Relaxed structures from a DFT study of these cases:
- an O vacancy with added F near the interface of amorphous Al2O3 on amorphous InGaZn4O7
- an O vacancy near the interface of amorphous Al2O3 on amorphous InGaZn4O7

They can include metastable forms and reference structures, such as a clean host or a free molecule. Learned potentials proposed many of the starting structures, and made any amorphous part.

A periodic cell (Al52FGa11In11O154Zn44, charge +1), relaxed in r2SCAN:
273
Lattice="11 0 0 0 11 0 0 0 25.5228" pbc="T T T"
Al 3.637 1.384 0.039
Zn 3.202 4.396 0.124
Zn 0.534 1.314 0.236
O 8.57 7.779 0.181
Al 10.682 4.578 0.349
Zn 10.519 7.929 0.438
Zn 5.079 8.641 0.391
Ga 6.64 0.506 0.523
Zn 2.204 7.069 0.458
O 6.992 9.734 0.595
In 7.617 5.855 0.65
O 3.202 8.88 0.806
Zn 8.598 2.317 1.441
O 6.006 7.189 1.426
O 2.98 5.644 1.467
O 3.981 1.947 1.697
O 10.396 1.564 1.848
O 7.659 3.99 2.042
O 10.827 4.476 2.14
O 0.877 7.626 2.102
In 7.745 8.454 2.134
O 6.872 1.347 2.153
Zn 4.49 6.511 2.423
In 5.698 3.121 2.493
O 8.676 6.577 2.529
Zn 1.305 5.721 2.619
Zn 2.385 8.943 2.671
Zn 10.731 10.902 2.83
Ga 3.047 0.983 3.047
O 9.536 9.366 2.966
O 1.675 10.718 2.988
Zn 0.312 2.78 3.18
O 4.832 4.847 3.363
In 8.911 4.824 3.64
Zn 10.496 7.713 3.568
O 3.789 7.897 3.635
O 6.947 9.551 3.68
O 2.156 2.467 3.776
O 4.395 10.987 3.786
Zn 6.323 0.53 3.866
O 5.457 2.446 4.494
O 1.908 5.485 4.467
Zn 5.258 8.923 4.484
Ga 8.659 10.014 4.624
O 10.174 3.378 4.703
O 10.286 0.173 4.805
In 3.34 3.862 4.77
Zn 5.71 5.746 4.886
O 0.915 8.389 4.866
O 9.923 6.308 5.024
Zn 2.588 7.314 5.101
O 7.538 5.003 5.275
Zn 0.99 10.328 5.33
O 7.671 0.427 5.369
O 6.35 7.384 5.59
Zn 4.338 0.585 5.675
In 0.332 4.833 5.774
O 8.931 8.639 5.807
Zn 9.438 1.577 5.934
Ga 8.127 6.868 5.934
O 4.635 4.66 6.135
O 2.483 0.287 6.154
In 6.46 3.239 6.232
O 5.045 9.782 6.21
O 1.84 3.598 6.641
In 10.746 7.96 6.648
O 3.281 7.739 6.837
Zn 6.648 10.805 6.937
O 5.429 1.456 7.08
Zn 1.557 1.653 7.052
O 8.22 2.474 7.158
Zn 5.395 8.185 7.288
O 0.583 6.174 7.433
O 0.797 9.563 7.396
Zn 2.904 9.633 7.373
O 10.733 1.504 7.584
O 8.762 6.904 7.742
Zn 4.693 5.122 8.024
O 6.258 4.039 8.24
Zn 2.372 6.809 8.227
O 6.758 9.576 8.419
Ga 1.988 3.852 8.52
Zn 4.256 1.196 8.601
Zn 9.728 2.878 8.554
O 5.605 6.761 8.553
Zn 0.073 10.86 8.636
Zn 7.013 2.347 8.814
O 2.579 2.134 8.877
Zn 7.306 5.631 8.886
O 3.871 10.309 8.928
Zn 10.244 5.732 8.958
O 3.113 5.143 9.138
In 8.364 8.513 9.209
O 8.799 4.476 9.345
O 0.402 4.017 9.399
O 9.542 10.16 9.673
O 2.333 7.762 9.836
O 5.712 1.387 9.953
O 8.582 2.048 10.074
Zn 5.701 10.225 10.078
O 10.415 7.178 10.236
O 1.179 10.986 10.249
O 7.528 7.065 10.441
Zn 5.524 7.281 10.413
In 2.852 9.619 10.692
Ga 8.576 0.377 10.817
In 2.154 1.711 10.981
Ga 1.062 7.284 11.044
Ga 8.43 3.686 11.112
Zn 3.459 5.117 11.242
O 6.606 3.916 11.338
O 4.766 8.845 11.252
O 7.221 10.301 11.303
Ga 5.416 2.485 11.391
Zn 0.414 4.408 11.369
Zn 10.803 10.012 11.415
O 3.71 3.195 11.496
O 3.491 0.324 11.812
O 9.614 4.951 11.833
Zn 8.979 6.949 11.757
O 1.692 5.789 12.028
O 4.935 6.142 11.951
O 1.194 8.826 12.04
O 9.776 0.432 12.193
O 0.725 2.674 12.15
O 9.404 8.655 12.642
Zn 6.469 5.31 12.769
O 8.452 2.651 12.873
Zn 4.733 7.846 12.988
Zn 7.744 9.579 13.019
O 5.643 1.626 13.119
Ga 10.185 1.999 13.133
Al 4.125 0.538 13.415
O 8.002 6.233 13.606
Zn 0.011 8.595 13.687
Zn 9.666 5.282 13.789
O 3 7.538 13.863
Al 1.99 6.082 14.007
Ga 7.112 2.431 14.105
Zn 1.577 2.693 14.138
Zn 4.311 3.274 14.055
O 6.339 8.316 14.105
O 2.723 4.441 14.205
O 0.203 6.675 14.207
O 3.202 1.673 14.29
O 6.183 4.079 14.327
O 4.226 9.984 14.324
O 0.216 1.246 14.403
O 10.518 3.722 14.38
O 7.208 10.631 14.595
O 1.236 9.623 14.836
Al 2.856 8.921 14.931
Al 7.575 7.311 14.969
Al 5.784 9.757 15.246
Al 0.366 0.001 15.549
O 7.792 1.89 15.754
O 9.052 7.825 15.835
Al 8.125 0.182 15.964
O 4.349 5.714 15.995
O 1.803 6.017 15.961
Al 0.163 6.718 16.036
O 9.711 10.424 15.952
O 4.583 3.261 16.148
Al 10.745 3.774 16.101
Al 2.95 4.461 16.122
Al 5.888 4.777 16.051
O 1.485 3.266 16.242
O 6.848 6.365 16.246
O 5.32 0.161 16.54
O 10.084 5.417 16.572
O 3.188 8.417 16.581
O 6.351 8.894 16.699
O 7.376 4.146 16.984
Al 9.729 8.968 16.967
O 0.896 0.535 17.06
Al 4.825 1.787 17.084
O 0.327 8.19 17.066
O 9.842 2.856 17.233
Al 3.516 6.512 17.398
Al 1.605 2.004 17.509
Al 7.948 2.526 17.517
Al 8.516 5.384 17.517
O 7.727 0.012 17.715
Al 6.422 7.463 17.804
Al 1.918 8.656 17.812
O 3.272 1.536 17.92
O 3.054 4.751 17.905
Al 6.067 10.243 17.963
O 6.151 2.321 18.199
O 5.025 6.559 18.437
O 7.78 6.609 18.584
O 2.424 7.212 18.626
O 9.464 9.42 18.672
O 2.196 10.034 18.835
O 1.082 2.948 18.909
O 8.772 1.899 19.092
Al 10.181 3.073 19.083
O 9.16 4.575 19.078
O 5.988 8.826 19.089
Al 8.925 0.135 19.227
Al 3.305 0.344 19.229
O 5.062 0.12 19.307
Al 2.489 4.191 19.443
Al 5.723 3.101 19.704
O 3.918 3.12 20.061
O 6.446 4.689 20.064
O 1.135 5.3 20.066
Al 8.182 5.614 20.148
Al 5.189 5.939 20.083
Al 9.988 8.486 20.065
O 0.716 8.405 20.162
O 10.662 0.242 20.261
Al 2.022 6.972 20.332
Al 1.17 10.139 20.412
O 9.345 6.968 20.491
O 3.562 5.6 20.634
Al 5.038 8.651 20.578
O 7.741 10.817 20.556
Al 6.081 0.347 20.819
O 2.437 0.428 20.785
O 10.521 3.025 20.934
O 3.306 8.352 20.991
O 5.856 2.06 21.134
O 5.848 7.162 21.212
Al 0.573 4.35 21.401
Al 10.734 1.422 21.654
O 9.487 9.168 21.651
O 5.296 10.003 21.666
Al 4.186 2.632 21.802
O 2.2 3.734 22.024
O 8.353 5.534 22.047
O 1.825 6.652 22.146
Al 9.018 7.285 22.209
Al 8.392 10.487 22.22
O 0.94 10.068 22.362
O 9.242 1.113 22.532
Al 3.276 5.346 22.487
Al 2.34 0.313 22.576
O 4.704 4.09 22.744
O 3.931 1.168 22.788
Al 2.964 8.076 22.761
O 1.053 1.615 22.936
O 6.839 0.317 23.031
O 10.805 4.781 22.961
Al 5.95 7.214 23.111
O 7.625 7.878 23.069
O 4.193 6.824 23.176
O 7.594 3.351 23.341
Al 9 4.546 23.315
O 10.432 7.49 23.297
Al 10.607 9.313 23.375
Al 5.069 10.584 23.388
O 3.252 9.857 23.498
Al 7.917 1.635 23.57
Al 1.623 3.241 23.736
Al 0.827 6.367 23.673
Al 6.081 4.196 23.818
O 8.952 9.944 23.896
O 2.232 5.083 24.054
O 5.743 8.871 24.105
O 6.455 5.829 24.277
O 1.939 7.873 24.253
Al 7.687 8.9 24.564
O 3.06 2.787 24.742
Al 2.126 9.603 25.018
O 5.048 0.427 25.097
O 0.441 3.162 25.14
O 9.079 4.709 25.11
O 0.299 9.57 25.093
O 8.012 1.491 25.301
F 5.633 3.585 25.425
O 0.343 6.15 25.448
O 2.188 0.364 25.508

A periodic cell (Al52FGa11In11O154Zn44, charge +1), relaxed in r2SCAN:
273
Lattice="11 0 0 0 11 0 0 0 25.5228" pbc="T T T"
Zn 2.446 6.808 0.203
Zn 3.296 3.989 0.303
Al 10.669 4.578 0.31
O 8.674 7.699 0.306
Zn 0.933 1.438 0.415
Zn 5.119 8.679 0.442
Ga 6.602 0.471 0.481
Zn 10.646 7.828 0.587
O 7.063 9.708 0.561
O 3.213 8.808 0.719
In 7.651 5.807 0.904
F 5.871 4.621 0.993
O 2.965 1.974 1.051
Zn 8.731 2.192 1.411
O 3.023 5.533 1.444
O 6.036 7.272 1.464
O 10.544 1.575 1.861
O 6.701 1.413 2.058
O 10.862 4.537 2.117
O 0.852 7.583 2.189
In 7.772 8.491 2.167
O 8.06 3.821 2.261
Zn 4.518 6.474 2.383
Zn 1.386 5.717 2.59
Zn 2.388 8.917 2.552
Ga 2.929 1.093 2.747
In 6.055 3.356 2.67
O 8.51 6.566 2.725
O 1.681 10.719 2.668
Zn 10.77 10.887 2.825
O 9.547 9.38 3.01
Zn 0.352 2.856 3.177
O 4.876 4.93 3.499
O 4.334 0.27 3.564
O 3.81 7.933 3.58
O 2.223 2.544 3.717
Zn 10.564 7.779 3.676
O 6.932 9.636 3.664
Zn 6.307 0.589 3.811
In 9.053 4.849 3.79
O 5.615 2.509 4.501
O 1.974 5.531 4.479
Zn 5.305 8.879 4.451
Ga 8.664 10.067 4.635
O 10.305 0.214 4.803
O 10.303 3.401 4.795
In 3.392 3.898 4.782
Zn 5.73 5.807 5.011
O 0.953 8.45 4.952
O 10.013 6.35 5.091
Zn 2.632 7.384 5.075
O 7.685 0.489 5.343
O 7.592 5.072 5.378
Zn 4.267 0.634 5.507
Zn 0.922 10.358 5.46
O 6.376 7.465 5.63
In 0.447 4.889 5.823
O 8.966 8.673 5.79
Zn 9.467 1.621 5.946
Ga 8.153 6.921 5.963
O 2.467 0.315 6.148
O 5.002 9.857 6.092
O 4.668 4.653 6.202
In 6.484 3.268 6.296
O 1.919 3.627 6.674
In 10.753 7.978 6.727
O 3.328 7.78 6.835
Zn 6.586 10.881 6.869
O 5.346 1.491 6.993
Zn 1.59 1.699 7.069
O 8.229 2.462 7.202
Zn 5.398 8.265 7.285
Zn 2.935 9.679 7.338
O 0.641 6.205 7.49
O 0.806 9.593 7.45
O 10.761 1.538 7.592
O 8.819 6.99 7.766
Zn 4.723 5.142 8.076
Zn 2.433 6.849 8.237
O 6.283 4.055 8.304
O 6.716 9.624 8.352
O 5.635 6.801 8.545
Zn 4.271 1.222 8.562
Zn 9.761 2.906 8.574
Ga 2.025 3.879 8.554
Zn 0.082 10.91 8.664
O 2.6 2.155 8.904
Zn 7.058 2.373 8.862
Zn 7.328 5.664 8.915
O 3.881 10.334 8.914
Zn 10.274 5.759 8.988
O 3.14 5.172 9.178
In 8.311 8.588 9.213
O 0.427 4.032 9.414
O 8.823 4.504 9.351
O 9.542 10.194 9.669
O 5.725 1.406 9.937
O 2.371 7.774 9.858
O 8.618 2.074 10.108
Zn 5.685 10.26 10.064
O 1.182 0.012 10.274
O 10.451 7.19 10.264
O 7.538 7.1 10.438
Zn 5.523 7.303 10.41
In 2.856 9.645 10.682
Ga 8.587 0.393 10.832
In 2.171 1.732 10.995
Ga 8.444 3.712 11.133
Ga 1.094 7.3 11.061
O 4.772 8.87 11.247
O 6.619 3.929 11.344
Zn 3.471 5.133 11.263
O 7.241 10.272 11.254
Ga 5.429 2.496 11.389
Zn 0.424 4.429 11.386
Zn 10.805 10.025 11.428
O 3.73 3.213 11.525
Zn 8.998 6.966 11.741
O 3.528 0.347 11.784
O 9.623 4.976 11.841
O 4.948 6.163 11.947
O 1.705 5.802 12.049
O 1.207 8.849 12.045
O 0.729 2.687 12.146
O 9.77 0.441 12.217
O 9.396 8.67 12.631
Zn 6.471 5.325 12.776
O 8.456 2.675 12.895
Zn 4.713 7.861 12.98
Zn 7.719 9.564 13.005
O 5.67 1.615 13.103
Ga 10.189 2.022 13.136
Al 4.146 0.549 13.396
O 7.998 6.24 13.613
Zn 10.995 8.603 13.682
Zn 9.672 5.315 13.8
O 2.995 7.556 13.872
Zn 4.305 3.287 14.042
Al 1.99 6.099 14.015
Ga 7.105 2.435 14.114
Zn 1.586 2.71 14.134
O 6.315 8.291 14.103
O 2.732 4.462 14.212
O 0.202 6.697 14.218
O 3.212 1.686 14.257
O 10.548 3.752 14.349
O 6.16 4.078 14.324
O 4.215 9.992 14.293
O 0.22 1.276 14.406
O 7.19 10.585 14.594
O 1.211 9.644 14.803
Al 2.833 8.957 14.918
Al 7.559 7.313 14.974
Al 5.748 9.735 15.242
Al 0.35 0.013 15.53
O 7.74 1.854 15.763
O 9.013 7.866 15.837
O 9.703 10.448 15.948
Al 8.093 0.152 15.964
O 4.362 5.736 16.008
O 1.812 6.037 15.96
Al 10.748 3.784 16.073
Al 2.952 4.472 16.122
Al 5.865 4.754 16.056
Al 0.174 6.725 16.051
O 1.491 3.266 16.228
O 4.569 3.254 16.172
O 6.915 6.323 16.277
O 5.311 0.144 16.524
O 10.058 5.427 16.535
O 3.164 8.512 16.579
O 6.23 8.824 16.693
O 0.926 0.498 17.038
O 7.322 4.101 16.965
Al 9.726 8.988 16.956
Al 4.811 1.759 17.099
O 9.833 2.823 17.148
O 0.324 8.212 17.058
Al 8.441 5.39 17.446
Al 3.502 6.531 17.411
Al 1.609 1.985 17.484
Al 7.926 2.518 17.512
O 7.695 10.889 17.698
Al 6.43 7.438 17.835
Al 1.906 8.745 17.817
O 3.255 1.481 17.921
O 3.023 4.788 17.888
Al 6.016 10.183 17.946
O 6.139 2.242 18.245
O 5.02 6.554 18.459
O 7.769 6.566 18.626
O 2.415 7.286 18.606
O 9.485 9.37 18.674
O 1.056 2.939 18.869
O 2.103 10.074 18.95
O 8.799 1.816 19.005
Al 10.166 3.034 18.982
O 9.102 4.492 18.953
O 6.072 8.786 19.11
Al 8.877 0.06 19.21
Al 3.241 0.364 19.314
O 4.976 10.996 19.293
Al 2.461 4.218 19.424
Al 5.645 2.993 19.759
O 3.834 3.069 19.94
O 6.432 4.566 20.048
O 1.099 5.369 19.956
Al 9.98 8.358 20.032
Al 8.214 5.485 20.119
Al 5.204 5.838 20.072
O 10.61 0.22 20.33
Al 2.043 6.97 20.309
O 0.706 8.403 20.3
O 9.501 6.756 20.461
Al 1.126 10.156 20.546
O 7.678 10.868 20.536
O 3.541 5.566 20.551
Al 5.09 8.537 20.557
Al 5.991 0.25 20.775
O 10.407 3.095 20.824
O 2.465 0.453 20.962
O 3.367 8.25 20.962
O 5.564 1.887 21.176
O 5.904 7.051 21.219
Al 0.467 4.424 21.25
O 9.188 8.985 21.493
Al 10.544 1.518 21.59
Al 3.837 2.624 21.702
O 5.352 9.873 21.671
O 2.14 3.712 21.814
O 8.408 5.367 21.99
O 1.906 6.546 22.148
Al 9.05 7.182 22.148
Al 8.365 10.417 22.172
Al 3.274 5.247 22.435
O 9.117 1.073 22.493
O 4.63 4.042 22.475
O 0.873 10.087 22.493
Al 3.074 7.972 22.724
Al 2.078 0.457 22.825
O 0.792 1.781 22.848
O 0.083 4.775 22.945
O 6.833 0.131 23.121
O 3.499 1.56 23.124
Al 6.008 6.974 23.104
O 4.24 6.685 23.188
O 10.467 7.508 23.194
O 7.74 7.492 23.266
O 7.257 3.151 23.424
O 3.426 9.66 23.444
Al 5.228 10.174 23.447
Al 1.242 3.456 23.515
Al 10.649 9.265 23.543
Al 7.849 1.524 23.6
Al 8.098 4.724 23.562
Al 0.772 6.383 23.575
O 8.97 9.807 23.837
Al 5.65 3.834 23.855
O 2.503 4.682 24.106
O 6.479 5.435 24.079
O 5.876 8.613 24.132
O 1.976 7.778 24.172
Al 7.785 8.723 24.608
O 2.135 0.34 24.799
Al 2.187 9.5 24.902
Al 3.743 1.405 24.955
O 4.768 2.91 25.04
O 5.012 0.149 25.067
O 8.992 4.722 25.133
O 0.538 3.193 25.168
O 0.372 9.413 25.187
O 8.055 1.39 25.321
O 0.424 6.097 25.358

A periodic cell (Al52FGa11In11O154Zn44, charge +1), relaxed in HSE06:
273
Lattice="11 0 0 0 11 0 0 0 25.5228" pbc="T T T"
Al 10.673 4.589 0.266
O 8.708 7.71 0.316
Zn 0.925 1.428 0.379
Zn 3.332 3.867 0.424
Zn 5.139 8.689 0.434
Ga 6.623 0.47 0.459
O 7.078 9.704 0.544
Zn 10.715 7.82 0.573
O 3.27 8.906 0.707
In 7.686 5.82 0.908
O 2.976 1.935 1.041
F 5.939 4.583 0.97
Zn 8.75 2.175 1.391
O 3.063 5.526 1.384
O 6.059 7.263 1.437
O 10.569 1.569 1.846
O 6.734 1.411 2.029
O 10.904 4.562 2.056
O 8.124 3.826 2.246
O 0.828 7.61 2.21
In 7.789 8.498 2.155
Zn 4.527 6.477 2.36
Zn 1.415 5.772 2.499
Zn 2.404 8.896 2.472
In 6.138 3.362 2.67
O 8.476 6.563 2.735
O 1.702 10.71 2.72
Ga 2.929 1.091 2.761
Zn 10.787 10.896 2.842
O 9.543 9.391 3.015
Zn 0.358 2.903 3.137
O 4.887 4.9 3.465
O 4.36 0.363 3.599
O 3.826 7.928 3.568
O 6.942 9.642 3.644
O 2.245 2.583 3.682
Zn 10.571 7.8 3.694
Zn 6.347 0.613 3.817
In 9.055 4.865 3.797
O 1.969 5.559 4.441
Zn 5.335 8.861 4.447
O 5.848 2.513 4.485
Ga 8.667 10.046 4.635
In 3.36 3.959 4.745
O 10.303 0.205 4.811
O 10.332 3.452 4.757
Zn 5.756 5.763 4.992
O 0.944 8.448 4.987
O 10.013 6.359 5.087
Zn 2.636 7.42 5.062
O 7.709 0.436 5.392
O 7.614 5.081 5.39
Zn 4.234 0.587 5.533
Zn 0.911 10.35 5.477
O 6.364 7.439 5.625
In 0.456 4.917 5.793
O 8.963 8.655 5.789
Zn 9.435 1.548 6.002
Ga 8.145 6.917 5.962
O 5.006 9.833 6.084
O 2.439 0.305 6.188
O 4.663 4.615 6.167
In 6.5 3.249 6.311
O 1.892 3.647 6.677
In 10.739 7.965 6.727
O 3.302 7.782 6.849
Zn 6.555 10.869 6.879
O 5.32 1.487 6.978
Zn 1.571 1.721 7.072
O 8.223 2.452 7.234
Zn 5.369 8.247 7.278
Zn 2.88 9.668 7.387
O 0.615 6.199 7.484
O 0.767 9.57 7.476
O 10.751 1.522 7.615
O 8.803 7 7.769
Zn 4.714 5.144 8.043
O 6.275 4.063 8.286
Zn 2.4 6.85 8.251
O 6.69 9.626 8.377
O 5.625 6.794 8.549
Zn 4.256 1.227 8.563
Zn 9.752 2.897 8.599
Ga 2.004 3.887 8.556
Zn 0.062 10.893 8.687
O 2.58 2.167 8.912
Zn 7.05 2.403 8.896
Zn 7.322 5.668 8.914
O 3.856 10.344 8.932
Zn 10.263 5.755 9.004
O 3.135 5.171 9.157
In 8.283 8.59 9.185
O 0.416 4.038 9.428
O 8.805 4.503 9.374
O 9.509 10.176 9.686
O 5.704 1.422 9.943
O 2.365 7.783 9.872
O 8.608 2.076 10.135
Zn 5.675 10.273 10.088
O 1.177 0.005 10.287
O 10.471 7.163 10.295
O 7.54 7.125 10.433
Zn 5.52 7.305 10.415
In 2.848 9.648 10.696
Ga 8.579 0.393 10.851
In 2.163 1.725 10.995
Ga 1.108 7.296 11.085
Ga 8.436 3.71 11.154
Zn 3.474 5.125 11.267
O 4.758 8.87 11.251
O 7.211 10.325 11.302
Ga 5.411 2.487 11.408
O 6.614 3.909 11.373
Zn 0.413 4.427 11.408
Zn 10.791 10.005 11.429
O 3.716 3.204 11.518
Zn 8.999 6.976 11.736
O 3.509 0.348 11.805
O 9.61 4.971 11.862
O 4.948 6.164 11.953
O 0.729 2.676 12.15
O 1.711 5.796 12.065
O 1.205 8.847 12.057
O 9.779 0.44 12.214
O 9.397 8.672 12.647
Zn 6.462 5.317 12.796
O 8.461 2.668 12.922
Zn 4.705 7.865 12.985
Zn 7.719 9.569 13.02
O 5.651 1.623 13.127
Ga 10.193 2.009 13.139
Al 4.129 0.55 13.413
O 7.987 6.244 13.632
Zn 0.001 8.6 13.697
Zn 9.666 5.322 13.817
O 2.99 7.56 13.89
Al 1.994 6.1 14.033
Ga 7.103 2.432 14.129
Zn 1.576 2.717 14.147
Zn 4.302 3.273 14.085
O 6.307 8.296 14.117
O 2.738 4.466 14.232
O 0.209 6.699 14.238
O 3.197 1.684 14.273
O 6.157 4.07 14.345
O 4.208 9.998 14.315
O 0.205 1.283 14.428
O 10.566 3.766 14.359
O 7.188 10.584 14.615
O 1.21 9.654 14.826
Al 2.827 8.959 14.935
Al 7.546 7.316 14.988
Al 5.746 9.737 15.254
Al 0.347 0.023 15.55
O 7.736 1.851 15.779
O 8.991 7.874 15.851
Al 8.086 0.15 15.982
O 4.363 5.734 16.022
O 1.817 6.039 15.975
O 9.701 10.452 15.963
Al 10.754 3.795 16.079
Al 2.953 4.478 16.134
Al 5.862 4.751 16.071
Al 0.181 6.721 16.064
O 1.494 3.277 16.243
O 4.568 3.252 16.195
O 6.908 6.322 16.291
O 5.311 0.145 16.54
O 10.055 5.435 16.542
O 3.153 8.501 16.592
O 6.214 8.822 16.704
O 7.321 4.103 16.97
Al 9.72 8.989 16.958
O 0.921 0.517 17.051
Al 4.813 1.755 17.12
O 0.315 8.209 17.062
O 9.834 2.842 17.15
Al 3.495 6.538 17.412
Al 1.612 1.996 17.494
Al 7.93 2.526 17.515
Al 8.437 5.391 17.451
O 7.692 10.878 17.707
Al 6.424 7.438 17.841
Al 1.893 8.736 17.822
O 3.253 1.48 17.935
O 3.027 4.796 17.894
Al 6.015 10.179 17.954
O 6.14 2.247 18.258
O 5.008 6.571 18.472
O 7.761 6.56 18.632
O 2.399 7.279 18.608
O 9.487 9.373 18.673
O 1.057 2.952 18.874
O 2.092 10.067 18.946
O 8.809 1.811 18.987
Al 10.165 3.036 18.977
O 9.094 4.488 18.955
O 6.079 8.785 19.118
Al 8.874 0.059 19.206
Al 3.234 0.349 19.312
O 4.968 10.988 19.294
Al 2.46 4.224 19.418
Al 5.636 3.005 19.76
O 3.826 3.084 19.943
O 6.42 4.574 20.046
O 1.106 5.365 19.964
Al 9.967 8.361 20.031
Al 8.213 5.486 20.116
Al 5.2 5.848 20.076
O 10.598 0.216 20.328
Al 2.039 6.972 20.308
O 0.694 8.406 20.302
O 9.501 6.755 20.456
Al 1.112 10.159 20.54
O 7.673 10.894 20.526
O 3.54 5.576 20.556
Al 5.09 8.541 20.555
Al 5.987 0.257 20.772
O 10.409 3.089 20.818
O 2.451 0.447 20.951
O 3.367 8.247 20.953
O 5.551 1.892 21.165
Al 0.473 4.409 21.243
O 5.885 7.056 21.239
O 9.115 8.973 21.46
Al 10.549 1.514 21.586
Al 3.841 2.628 21.698
O 5.351 9.877 21.66
O 2.149 3.723 21.834
O 8.397 5.373 21.976
O 1.903 6.552 22.144
Al 9.019 7.197 22.13
Al 8.357 10.427 22.156
Al 3.273 5.247 22.414
O 9.122 1.074 22.486
O 4.628 4.046 22.467
O 0.859 10.103 22.479
Al 3.068 7.991 22.708
Al 2.075 0.457 22.815
O 0.798 1.794 22.836
O 0.096 4.785 22.929
O 6.836 0.142 23.088
O 3.497 1.558 23.104
Al 5.999 6.977 23.115
O 4.217 6.692 23.219
O 10.447 7.551 23.153
O 7.747 7.451 23.3
O 7.252 3.16 23.419
O 3.431 9.664 23.424
Al 5.238 10.172 23.432
Al 1.258 3.47 23.509
Al 0.715 6.421 23.519
Al 7.848 1.534 23.578
Al 8.068 4.748 23.551
Al 10.656 9.292 23.55
O 8.968 9.805 23.814
Al 5.639 3.827 23.851
O 2.551 4.691 24.129
O 6.447 5.429 24.059
O 5.89 8.617 24.109
O 1.978 7.788 24.158
Al 7.805 8.712 24.61
O 2.139 0.337 24.772
Al 3.749 1.374 24.927
Al 2.215 9.483 24.908
O 5.04 0.153 25.034
O 4.765 2.885 25.024
O 0.553 3.2 25.145
O 8.987 4.744 25.106
O 0.391 9.426 25.175
O 8.069 1.387 25.292
O 0.432 6.094 25.294
Zn 2.626 6.443 25.325
